Relaxed structures from a DFT study of an O vacancy in a stack of orthorhombic Hf0.5Zr0.5O2 between W(001) electrodes

They can include metastable forms and reference structures, such as a clean host or a free molecule. Learned potentials proposed many of the starting structures, and made any amorphous part.

A periodic cell (Hf30O119W78Zr30), relaxed in r2SCAN:
257
Lattice="11.3919 0 0 0.3881 11.6729 0 0.2704 -0.4301 26.0584" pbc="T T T"
W 10.167 6.876 0.039
W 10.85 2.354 0.085
W 3.963 3.25 0.073
W 8.305 4.174 0.066
W 9.456 11.386 0.053
W 8.666 1.948 1.434
W 10.54 4.644 1.433
W 9.795 9.104 1.449
W 2.793 9.985 1.43
W 7.228 10.909 1.432
W 11.249 0.122 1.453
W 4.209 1.043 1.539
W 1.695 2.837 1.452
W 6.131 3.737 1.454
W 3.575 5.489 1.502
W 7.967 6.444 1.461
W 0.968 7.34 1.466
W 5.422 8.26 1.495
W 6.466 1.487 3.047
W 2.06 0.582 3.097
W 10.887 2.387 3.09
W 3.899 3.285 3.118
W 8.327 4.185 3.103
W 1.328 5.061 3.065
W 5.769 5.983 3.079
W 10.154 6.874 3.103
W 3.192 7.748 3.052
W 7.6 8.667 3.094
W 0.615 9.553 3.099
W 5.008 10.448 3.051
W 9.441 11.341 3.082
W 7.232 10.91 4.546
W 11.268 0.13 4.603
W 4.267 1.034 4.599
W 8.684 1.936 4.582
W 1.712 2.826 4.601
W 6.111 3.735 4.595
W 10.509 4.636 4.603
W 3.54 5.518 4.633
W 7.945 6.433 4.644
W 0.966 7.305 4.619
W 5.394 8.207 4.639
W 2.817 10.005 4.597
W 9.811 9.092 4.655
W 6.506 1.533 6.183
W 10.892 2.377 6.194
W 8.291 4.169 6.242
W 1.285 5.012 6.216
W 5.739 5.915 6.232
W 3.155 7.74 6.173
W 0.678 9.575 6.225
W 5.003 10.44 6.165
W 9.434 11.321 6.18
W 2.064 0.564 6.278
W 3.9 3.3 6.26
W 10.143 6.837 6.285
W 7.6 8.692 6.275
W 7.184 11.002 7.494
W 4.306 1.047 7.589
W 11.134 0.068 7.69
W 8.903 1.905 7.684
W 1.694 2.81 7.661
W 6.111 3.721 7.698
W 10.383 4.566 7.705
W 0.962 7.296 7.677
W 2.994 9.903 7.739
W 3.448 5.571 7.798
W 7.84 6.478 7.808
W 5.277 8.059 7.78
W 10.118 9.081 7.858
O 4.435 6.811 9.245
O 9.829 0.929 9.328
O 1.874 6.254 9.288
O 7.18 11.06 9.412
Hf 7.548 8.963 9.544
O 4.364 0.934 9.595
O 0.915 2.424 9.622
Hf 2.327 0.638 9.744
O 6.032 3.395 9.655
O 10.926 4.792 9.721
O 9.542 9.589 9.732
O 3.156 10.241 9.707
Hf 5.78 5.431 10.11
Hf 6.306 1.28 10.21
Hf 1.618 4.372 10.175
Hf 9.138 5.883 10.217
Hf 10.267 2.75 10.299
Hf 4.332 8.684 10.413
Hf 10.9 10.983 10.492
Hf 0.737 7.522 10.563
O 6.364 8.773 11.245
O 10.155 7.266 11.273
O 1.08 -0.171 11.37
O 7.882 2.177 11.385
O 3.224 4.523 11.438
O 2.642 1.864 11.518
O 2.575 8.076 11.526
O 11.756 9.27 11.493
O 9.356 4.239 11.555
O 7.469 5.987 11.565
O 4.823 6.77 11.628
O 7.328 11.457 11.689
O 10.383 1.229 11.794
O 0.464 3.463 11.801
O 1.123 5.948 11.884
O 4.092 10.19 12.044
O 5.206 1.414 12.072
O 5.726 4.194 12.055
O 9.693 10.522 12.211
Zr 0.97 1.599 12.64
Zr 4.083 2.983 12.63
Zr 8.48 0.664 12.736
Zr 7.605 3.957 12.673
Zr 3.159 6.249 12.7
Zr 2.12 9.919 12.657
Zr 6.448 7.361 12.843
Zr 5.746 11.088 12.835
Zr 10.14 8.675 12.962
Zr 11.128 4.838 13.137
O 10.61 6.848 13.928
O 1.086 -0.041 13.965
O 2.574 2.141 14.038
O 7.937 2.359 14.024
O 3.481 4.651 14.034
O 8.165 7.731 13.976
O 0.52 9.165 14.016
O 6.008 9.228 13.969
O 9.34 4.521 14.078
O 4.919 6.842 14.123
O 7.102 -0.164 14.165
O 11.45 2.917 14.272
O 6.973 5.325 14.328
O 2.527 7.415 14.357
O 9.818 0.668 14.512
O 5.334 3.003 14.54
O 3.223 9.95 14.535
O 4.643 0.319 14.588
O 0.97 5.275 14.676
O 9.558 9.644 14.727
Hf 8.764 6.125 15.247
Hf 2.733 0.256 15.319
Hf 9.642 2.603 15.307
Hf 5.166 4.958 15.316
Hf 0.745 7.322 15.323
Hf 4.254 8.413 15.334
Hf 7.591 9.689 15.305
Hf 11.233 10.775 15.283
Hf 6.322 1.434 15.352
Hf 1.982 3.643 15.376
O 10.324 6.788 16.441
O 9.385 4.325 16.542
O 5.835 9.094 16.526
O 0.966 -0.224 16.558
O 2.495 1.919 16.58
O 7.894 2.114 16.58
O 3.425 4.428 16.589
O 11.856 8.971 16.642
O 7.338 11.266 16.618
O 4.905 6.623 16.666
O 8.267 8.579 16.912
O 10.356 1.681 16.992
O 0.708 3.674 17.004
O 5.892 4.002 17.034
O 7.601 6.068 16.959
O 3.109 8.384 17.033
O 10.095 10.75 17.003
O 3.782 10.97 17.047
O 5.206 1.396 17.081
O 1.376 6.367 17.083
Zr 11.018 5.231 17.743
Zr 10.089 8.736 17.792
Zr 8.651 0.55 17.862
Zr 0.818 1.643 17.894
Zr 4.167 2.921 17.95
Zr 7.737 4.024 17.865
Zr 3.219 6.405 17.939
Zr 6.536 7.585 17.89
Zr 2.058 9.922 17.93
Zr 5.633 11.051 17.867
O 10.46 7.026 18.943
O 7.063 -0.065 19.131
O 1.291 0.018 19.105
O 2.558 2.356 19.103
O 9.539 4.544 19.108
O 3.641 4.754 19.122
O 6.046 9.414 19.089
O 8.043 2.377 19.19
O 5.096 6.984 19.322
O 0.577 9.226 19.394
O 9.439 9.874 19.36
O 9.879 0.653 19.482
O 0.888 5.301 19.49
O 7.905 7.719 19.526
O 4.631 0.415 19.573
O 11.506 2.689 19.555
O 7.056 5.079 19.554
O 3.408 9.864 19.58
O 5.351 2.965 19.678
O 2.643 7.378 19.668
Hf 0.677 7.248 20.241
Hf 8.853 6.126 20.328
Hf 7.647 9.713 20.278
Hf 9.687 2.592 20.449
Hf 1.777 3.717 20.399
Hf 5.191 5.094 20.409
Hf 2.862 0.053 20.5
Hf 6.466 1.393 20.464
Hf 11.079 10.763 20.611
Hf 4.328 8.441 20.727
O 10.419 6.742 21.437
O 7.558 11.229 21.618
O 2.534 1.829 21.659
O 3.311 4.437 21.654
O 9.449 4.359 21.711
O 6.214 8.932 21.718
O 1.44 11.224 21.658
O 7.944 2.225 21.791
O 10.281 1.04 21.877
O 1.336 6.327 21.932
O 4.837 6.551 21.934
O 10.259 9.585 21.892
O 0.522 3.409 22.021
O 5.814 3.894 22.017
O 7.622 6.25 21.973
O 5.204 1.158 22.093
O 4.113 10.648 22.051
O 3.025 8.248 22.294
Zr 4.165 2.8 22.566
Zr 0.785 1.324 22.767
Zr 7.616 4.317 22.754
Zr 11.17 5.32 22.79
Zr 6.029 10.954 22.999
Zr 3.036 6.279 23.095
Zr 6.383 7.416 23.381
Zr 8.877 1.213 23.529
Zr 2.832 9.803 23.705
O 6.932 0.67 24.028
O 1.489 5.038 24.002
O 8.031 8.442 23.979
Zr 10.152 8.915 23.972
O 0.885 9.187 24.008
O 1.939 0.235 24.079
O 6.611 5.437 24.146
O 10.339 6.609 24.103
O 5.208 9.342 24.108
O 9.77 11.001 24.099
O 10.859 1.861 24.214
O 8.546 3.26 24.208
O 3.795 3.362 24.339
W 6.421 0.788 25.911
W 1.747 4.977 25.922
W 5.173 10.171 25.933
W 2.396 0.055 26.036
W 5.976 5.783 25.982
W 3.612 7.107 25.973
W 7.849 8.242 26.04
W 0.914 9.14 26.042

A periodic cell (Hf30O119W78Zr30), relaxed in r2SCAN:
257
Lattice="11.3919 0 0 0.3881 11.6729 0 0.2704 -0.4301 26.0584" pbc="T T T"
W 10.178 6.895 0.035
W 10.859 2.374 0.085
W 3.976 3.268 0.073
W 8.313 4.191 0.067
W 9.466 11.403 0.052
W 8.676 1.967 1.436
W 10.55 4.662 1.434
W 9.805 9.123 1.444
W 2.803 10.002 1.425
W 7.24 10.93 1.43
W 11.26 0.142 1.452
W 4.22 1.061 1.535
W 1.705 2.854 1.451
W 6.141 3.754 1.457
W 3.585 5.505 1.502
W 7.978 6.462 1.453
W 0.979 7.356 1.46
W 5.434 8.278 1.489
W 3.202 7.766 3.043
W 2.071 0.601 3.095
W 6.477 1.506 3.052
W 10.897 2.406 3.09
W 3.911 3.302 3.118
W 8.339 4.204 3.105
W 1.34 5.077 3.061
W 5.781 6.003 3.073
W 10.169 6.893 3.098
W 7.613 8.689 3.085
W 0.63 9.573 3.093
W 5.02 10.466 3.051
W 9.453 11.364 3.08
W 7.246 10.934 4.544
W 11.279 0.149 4.601
W 4.28 1.052 4.598
W 8.693 1.963 4.59
W 1.722 2.845 4.598
W 6.122 3.76 4.601
W 10.517 4.654 4.605
W 3.553 5.537 4.632
W 7.963 6.456 4.625
W 0.985 7.321 4.61
W 5.406 8.229 4.628
W 9.828 9.115 4.647
W 2.83 10.025 4.591
W 6.517 1.561 6.199
W 10.903 2.398 6.192
W 1.3 5.029 6.213
W 5.756 5.949 6.214
W 3.171 7.767 6.158
W 0.691 9.592 6.219
W 5.024 10.453 6.169
W 9.445 11.345 6.177
W 2.074 0.575 6.274
W 3.911 3.311 6.255
W 8.287 4.203 6.255
W 10.167 6.863 6.277
W 7.616 8.721 6.252
W 7.209 11.029 7.499
W 4.309 1.042 7.591
W 11.135 0.08 7.689
W 8.919 1.944 7.689
W 1.702 2.813 7.655
W 6.062 3.771 7.72
W 10.388 4.589 7.713
W 7.915 6.588 7.742
W 1.009 7.318 7.668
W 3.003 9.919 7.728
W 3.475 5.561 7.816
W 5.264 8.029 7.787
W 10.136 9.1 7.858
O 9.845 0.945 9.33
O 1.888 6.27 9.275
O 4.437 6.867 9.262
O 7.203 11.059 9.421
Hf 7.562 8.958 9.534
O 4.364 0.913 9.605
O 0.935 2.435 9.617
Hf 2.33 0.641 9.734
O 5.991 3.329 9.683
O 10.943 4.828 9.729
O 9.553 9.587 9.733
O 3.161 10.249 9.707
Hf 1.649 4.384 10.136
Hf 6.298 1.24 10.229
Hf 9.09 5.872 10.219
Hf 10.314 2.765 10.281
Hf 5.317 5.187 10.262
Hf 4.323 8.701 10.418
Hf 10.902 10.985 10.485
Hf 0.735 7.509 10.552
O 6.355 8.744 11.236
O 3.394 4.552 11.284
O 10.164 7.215 11.264
O 1.075 -0.171 11.368
O 7.84 2.165 11.417
O 2.636 1.88 11.518
O 2.561 8.086 11.528
O 11.743 9.256 11.486
O 9.386 4.21 11.561
O 7.44 5.927 11.571
O 4.778 6.776 11.673
O 7.322 11.425 11.709
O 10.378 1.251 11.796
O 0.518 3.475 11.8
O 1.183 5.918 11.878
O 5.185 1.369 12.102
O 5.704 4.12 12.137
O 4.087 10.18 12.055
O 9.705 10.528 12.212
Zr 0.956 1.592 12.641
Zr 8.473 0.657 12.746
Zr 4.07 2.926 12.66
Zr 7.631 3.946 12.669
Zr 3.127 6.273 12.747
Zr 2.109 9.916 12.656
Zr 6.461 7.33 12.821
Zr 10.136 8.666 12.949
Zr 5.744 11.059 12.86
Zr 11.128 4.832 13.121
O 10.621 6.843 13.911
O 1.079 -0.051 13.965
O 2.561 2.115 14.048
O 7.926 2.355 14.043
O 3.453 4.629 13.992
O 8.167 7.703 13.963
O 0.519 9.155 14.012
O 6.015 9.21 13.983
O 9.343 4.515 14.075
O 4.93 6.828 14.138
O 7.104 -0.171 14.181
O 11.442 2.912 14.263
O 6.971 5.291 14.342
O 2.531 7.414 14.373
O 9.817 0.662 14.51
O 3.223 9.938 14.539
O 4.643 0.295 14.614
O 5.285 2.972 14.584
O 0.97 5.272 14.668
O 9.555 9.629 14.714
Hf 8.754 6.111 15.248
Hf 2.727 0.24 15.327
Hf 9.636 2.595 15.313
Hf 5.156 4.944 15.311
Hf 0.729 7.316 15.327
Hf 4.272 8.408 15.343
Hf 7.594 9.684 15.315
Hf 11.229 10.765 15.278
Hf 6.318 1.422 15.37
Hf 1.968 3.631 15.375
O 10.323 6.774 16.431
O 9.378 4.315 16.544
O 5.837 9.087 16.541
O 0.961 -0.239 16.561
O 2.489 1.912 16.584
O 7.893 2.102 16.594
O 3.416 4.426 16.572
O 11.849 8.963 16.644
O 7.331 11.255 16.63
O 4.905 6.614 16.672
O 8.271 8.565 16.909
O 10.357 1.67 16.991
O 0.7 3.669 16.997
O 5.889 4.003 17.033
O 7.603 6.063 16.965
O 3.112 8.382 17.036
O 10.083 10.743 16.988
O 5.208 1.389 17.103
O 1.373 6.362 17.079
O 3.779 10.965 17.058
Zr 11.015 5.226 17.744
Zr 10.085 8.735 17.798
Zr 8.654 0.539 17.874
Zr 0.815 1.635 17.899
Zr 4.163 2.922 17.945
Zr 7.732 4.018 17.871
Zr 3.216 6.407 17.937
Zr 6.54 7.577 17.899
Zr 2.059 9.914 17.938
Zr 5.629 11.047 17.884
O 10.464 7.024 18.937
O 7.062 -0.062 19.14
O 1.292 0.014 19.109
O 2.559 2.354 19.103
O 9.538 4.544 19.109
O 3.641 4.754 19.114
O 6.053 9.411 19.102
O 8.047 2.377 19.198
O 5.097 6.983 19.326
O 9.437 9.893 19.345
O 0.573 9.226 19.398
O 9.891 0.658 19.481
O 0.892 5.301 19.487
O 7.918 7.725 19.527
O 4.634 0.412 19.589
O 11.507 2.694 19.551
O 7.055 5.085 19.554
O 3.412 9.865 19.585
O 5.352 2.967 19.672
O 2.643 7.383 19.664
Hf 0.681 7.247 20.238
Hf 8.856 6.127 20.33
Hf 7.655 9.719 20.29
Hf 1.779 3.717 20.398
Hf 5.188 5.093 20.408
Hf 2.862 0.053 20.508
Hf 6.465 1.4 20.47
Hf 9.691 2.598 20.454
Hf 11.081 10.768 20.616
Hf 4.338 8.442 20.728
O 10.423 6.745 21.433
O 3.313 4.441 21.648
O 7.559 11.237 21.624
O 2.535 1.834 21.66
O 9.452 4.365 21.711
O 6.216 8.937 21.723
O 1.439 11.226 21.662
O 7.947 2.232 21.795
O 10.284 1.047 21.877
O 1.34 6.339 21.934
O 4.841 6.553 21.934
O 10.233 9.593 21.88
O 0.524 3.415 22.018
O 5.816 3.896 22.012
O 7.627 6.256 21.973
O 5.208 1.169 22.102
O 4.116 10.661 22.061
O 3.035 8.256 22.295
Zr 4.165 2.808 22.57
Zr 0.788 1.33 22.77
Zr 7.617 4.323 22.754
Zr 11.174 5.328 22.792
Zr 6.032 10.964 23.006
Zr 3.041 6.287 23.096
Zr 6.389 7.422 23.383
Zr 8.883 1.226 23.533
Zr 2.838 9.809 23.71
O 6.941 0.682 24.029
O 1.495 5.044 23.998
O 8.036 8.453 23.974
Zr 10.154 8.928 23.975
O 0.887 9.199 24.003
O 1.946 0.245 24.079
O 6.614 5.443 24.144
O 10.346 6.623 24.098
O 5.217 9.351 24.114
O 9.786 11.016 24.097
O 10.865 1.879 24.213
O 8.553 3.274 24.208
O 3.805 3.388 24.34
W 6.432 0.809 25.912
W 1.758 4.992 25.919
W 5.185 10.186 25.936
W 2.403 0.073 26.034
W 5.984 5.796 25.981
W 3.62 7.12 25.97
W 7.861 8.26 26.036
W 0.921 9.155 26.038

A periodic cell (Hf30O119W78Zr30), relaxed in r2SCAN:
257
Lattice="11.3919 0 0 0.3881 11.6729 0 0.2704 -0.4301 26.0584" pbc="T T T"
W 10.193 6.905 0.04
W 10.857 2.379 0.087
W 3.952 3.277 0.1
W 8.285 4.198 0.067
W 9.469 11.417 0.059
W 8.672 1.977 1.438
W 10.542 4.672 1.44
W 9.801 9.134 1.449
W 2.797 10.01 1.442
W 7.236 10.931 1.437
W 11.26 0.159 1.462
W 4.224 1.077 1.548
W 1.698 2.871 1.47
W 6.135 3.764 1.467
W 3.584 5.516 1.516
W 7.977 6.473 1.464
W 0.982 7.372 1.474
W 5.425 8.287 1.511
W 2.069 0.611 3.109
W 6.474 1.519 3.07
W 10.891 2.424 3.099
W 3.902 3.315 3.138
W 8.33 4.221 3.114
W 1.329 5.094 3.072
W 5.776 6.017 3.084
W 10.166 6.908 3.105
W 3.197 7.781 3.07
W 7.609 8.698 3.098
W 0.629 9.584 3.106
W 5.015 10.477 3.07
W 9.453 11.378 3.088
W 7.24 10.948 4.548
W 11.278 0.169 4.61
W 4.275 1.062 4.617
W 8.689 1.978 4.595
W 1.715 2.862 4.614
W 6.117 3.771 4.608
W 10.504 4.672 4.62
W 3.539 5.55 4.648
W 0.983 7.339 4.63
W 2.832 10.038 4.607
W 7.962 6.472 4.65
W 5.402 8.239 4.657
W 9.83 9.137 4.653
W 6.515 1.573 6.22
W 10.889 2.427 6.201
W 1.279 5.036 6.221
W 5.745 5.953 6.204
W 3.166 7.785 6.21
W 0.683 9.613 6.237
W 5.022 10.448 6.205
W 9.451 11.372 6.184
W 2.072 0.595 6.289
W 3.904 3.332 6.277
W 8.269 4.223 6.275
W 10.153 6.876 6.289
W 7.635 8.769 6.253
W 7.229 11.035 7.499
W 4.323 1.077 7.6
W 11.134 0.136 7.695
W 8.922 1.971 7.698
W 1.68 2.85 7.682
W 6.049 3.799 7.742
W 0.982 7.315 7.693
W 2.936 9.971 7.718
W 10.347 4.649 7.758
W 3.439 5.589 7.827
W 7.89 6.747 7.807
W 5.383 7.893 7.838
W 10.15 9.094 7.893
O 9.851 0.993 9.341
O 1.917 6.165 9.271
O 4.407 6.871 9.294
O 7.218 11.137 9.409
O 4.383 0.97 9.607
O 0.827 2.442 9.639
Hf 2.331 0.73 9.732
O 6.039 3.4 9.733
O 3.168 10.328 9.682
O 10.927 4.804 9.755
Hf 7.708 9.134 9.801
O 9.675 9.645 9.791
Hf 6.326 1.331 10.237
Hf 1.696 4.275 10.274
Hf 9.041 6.055 10.271
Hf 10.203 2.838 10.35
Hf 5.464 5.283 10.351
Hf 4.301 8.798 10.404
Hf 11.005 11.101 10.52
Hf 0.938 7.5 10.551
O 3.55 4.661 11.226
O 6.183 9.138 11.24
O 1.127 -0.078 11.377
O 2.577 2.172 11.419
O 7.95 2.239 11.39
O 10.509 6.965 11.414
O 11.798 9.278 11.417
O 7.327 5.875 11.491
O 9.338 4.381 11.58
O 2.655 8.12 11.567
O 7.01 -0.161 11.668
O 4.92 6.949 11.666
O 10.401 1.298 11.824
O 0.396 3.538 11.915
O 1.385 5.897 11.869
O 5.189 1.393 12.066
O 4.003 10.33 12.068
O 5.726 4.156 12.247
O 9.83 10.625 12.213
Zr 0.949 1.667 12.689
Zr 4.092 2.957 12.658
Zr 6.626 7.591 12.678
Zr 10.104 8.693 12.732
Zr 2.097 9.959 12.704
Zr 8.499 0.679 12.768
Zr 7.652 3.954 12.753
Zr 3.308 6.299 12.766
Zr 5.773 11.047 12.788
Zr 10.992 5.217 12.851
O 1.071 -0.066 13.949
O 5.972 9.253 13.929
O 2.61 2.093 13.996
O 7.938 2.321 14.043
O 3.409 4.609 13.968
O 10.413 6.956 13.964
O 0.55 9.105 13.992
O 7.095 -0.206 14.143
O 9.471 4.461 14.069
O 5.016 6.747 14.115
O 2.553 7.322 14.413
O 7.79 7.567 14.407
O 11.55 2.626 14.48
O 4.635 0.245 14.583
O 9.768 0.601 14.56
O 5.238 2.913 14.613
O 7.062 4.983 14.55
O 0.795 5.246 14.561
O 9.513 9.545 14.599
O 3.206 9.886 14.574
Hf 11.2 10.684 15.246
Hf 2.733 0.216 15.309
Hf 9.682 2.57 15.317
Hf 1.875 3.638 15.301
Hf 5.152 4.9 15.298
Hf 8.747 6.013 15.316
Hf 0.677 7.286 15.292
Hf 4.287 8.328 15.315
Hf 7.597 9.608 15.285
Hf 6.31 1.365 15.354
O 0.934 -0.269 16.535
O 2.479 1.905 16.542
O 3.382 4.414 16.539
O 10.317 6.739 16.472
O 5.814 9.073 16.518
O 7.863 2.084 16.588
O 9.379 4.256 16.576
O 4.914 6.582 16.647
O 11.836 8.924 16.621
O 7.32 11.236 16.598
O 0.718 3.652 17.035
O 3.133 8.341 17.047
O 8.24 8.61 17.009
O 10.058 10.685 16.973
O 5.193 1.347 17.104
O 10.32 1.652 17.052
O 5.836 3.997 17.101
O 7.645 6.017 17.104
O 1.357 6.325 17.051
O 3.744 10.973 17.089
Zr 8.627 0.512 17.83
Zr 11.006 5.186 17.762
Zr 10.082 8.696 17.819
Zr 5.628 11.003 17.849
Zr 0.811 1.587 17.855
Zr 4.114 2.891 17.879
Zr 7.704 3.97 17.878
Zr 3.205 6.344 17.888
Zr 6.532 7.554 17.868
Zr 2.048 9.872 17.898
O 10.424 6.971 18.962
O 7.049 -0.15 19.104
O 1.183 -0.048 19.114
O 2.571 2.203 19.101
O 9.533 4.463 19.133
O 3.55 4.669 19.102
O 5.96 9.342 19.107
O 7.993 2.316 19.186
O 5.085 6.875 19.275
O 0.565 9.166 19.357
O 9.45 9.798 19.424
O 9.807 0.605 19.505
O 0.861 5.261 19.53
O 4.659 0.323 19.616
O 11.516 2.614 19.57
O 7.85 7.675 19.565
O 3.352 9.838 19.611
O 5.284 2.912 19.689
O 7.068 4.975 19.66
O 2.645 7.313 19.656
Hf 0.671 7.218 20.235
Hf 8.841 6.087 20.321
Hf 7.608 9.681 20.255
Hf 6.441 1.348 20.43
Hf 9.658 2.563 20.419
Hf 1.79 3.644 20.358
Hf 5.149 5.014 20.375
Hf 2.828 0.058 20.452
Hf 4.351 8.366 20.626
Hf 11.119 10.751 20.574
O 10.413 6.701 21.434
O 2.532 1.826 21.645
O 3.283 4.44 21.649
O 7.553 11.195 21.605
O 9.46 4.324 21.733
O 6.182 8.929 21.718
O 1.462 11.216 21.685
O 7.939 2.209 21.783
O 10.294 1.038 21.88
O 4.854 6.522 21.895
O 10.393 9.565 21.925
O 0.563 3.426 22.03
O 5.79 3.904 22.028
O 7.675 6.263 22.021
O 1.322 6.435 21.992
O 5.256 1.192 22.115
O 4.102 10.782 22.104
O 3.108 8.283 22.276
Zr 4.158 2.79 22.551
Zr 7.606 4.306 22.732
Zr 0.782 1.345 22.759
Zr 11.181 5.315 22.783
Zr 3.057 6.297 23.045
Zr 6.025 10.965 22.984
Zr 6.413 7.417 23.349
Zr 8.88 1.224 23.512
Zr 2.856 9.871 23.637
Zr 10.193 8.927 23.935
O 6.948 0.65 24.041
O 1.517 5.046 24.003
O 8.047 8.462 23.982
O 0.925 9.213 24.028
O 1.929 0.284 24.106
O 6.594 5.434 24.143
O 10.364 6.627 24.111
O 5.201 9.376 24.12
O 9.771 11.003 24.106
O 10.852 1.89 24.215
O 8.497 3.254 24.218
O 3.82 3.308 24.344
W 6.454 0.79 25.927
W 1.756 5.012 25.915
W 5.166 10.197 25.939
W 2.422 0.084 26.042
W 5.986 5.81 25.969
W 3.628 7.111 25.985
W 7.835 8.253 26.041
W 0.92 9.174 26.048
